Relaxed crystal structures

AgNbO3 (Pbcm), relaxed in HSE06:
{"group": "Pbcm", "cell": {"a": 5.584, "b": 5.65, "c": 15.548}, "sites": [["Ag", "4c", 0.242, 0.25, 0], ["Ag", "4d", 0.2392, 0.2208, 0.25], ["Nb", "8e", 0.256, 0.7163, 0.125], ["O", "4c", 0.8032, 0.25, 0], ["O", "4d", 0.2986, 0.7688, 0.25], ["O", "8e", 0.0372, 0.0284, 0.6382], ["O", "8e", 0.4673, 0.0364, 0.1117]]}

IrBO3 (R-3c), relaxed in HSE06:
{"group": "R-3c", "cell": {"a": 4.664, "c": 14.525}, "sites": [["Ir", "6b", 0, 0, 0], ["B", "6a", 0, 0, 0.25], ["O", "18e", 0.2938, 0, 0.25]]}

MgPtO3 (R-3), relaxed in HSE06:
{"group": "R-3", "cell": {"a": 5.172, "c": 13.828}, "sites": [["Mg", "6c", 0, 0, 0.3606], ["Pt", "6c", 0, 0, 0.1586], ["O", "18f", 0.3094, 0.01, 0.2468]]}

BePtO3 (R-3c), relaxed in HSE06:
{"group": "R-3c", "cell": {"a": 4.785, "c": 13.941}, "sites": [["Pt", "6b", 0, 0, 0], ["Be", "6a", 0, 0, 0.25], ["O", "18e", 0.3214, 0, 0.25]]}

AlIrO3 (P63/mmc), relaxed in HSE06:
{"group": "P6_3/mmc", "cell": {"a": 3.164, "c": 11.37}, "sites": [["Al", "2c", "1/3", "2/3", 0.25], ["Ir", "2a", 0, 0, 0], ["O", "2d", "1/3", "2/3", 0.75], ["O", "4f", "1/3", "2/3", 0.0826]]}

AlRhO3 (R3m), relaxed in HSE06:
{"group": "R3m", "cell": {"a": 3.111, "c": 17.404}, "sites": [["Al", "3a", 0, 0, 0], ["Rh", "3a", 0, 0, 0.5012], ["O", "3a", 0, 0, 0.1108], ["O", "3a", 0, 0, 0.8904], ["O", "3a", 0, 0, 0.3328]]}

IrBO3 (P6322), relaxed in HSE06:
{"group": "P6_322", "cell": {"a": 4.576, "c": 5.096}, "sites": [["Ir", "2c", "1/3", "2/3", 0.25], ["B", "2a", 0, 0, 0], ["O", "6g", 0.3008, 0, 0]]}

IrBO3 (P63/m), relaxed in HSE06:
{"group": "P6_3/m", "cell": {"a": 4.618, "c": 5.762}, "sites": [["Ir", "2b", 0, 0, 0], ["B", "2c", "1/3", "2/3", 0.25], ["O", "6h", 0.2807, 0.3455, 0.25]]}
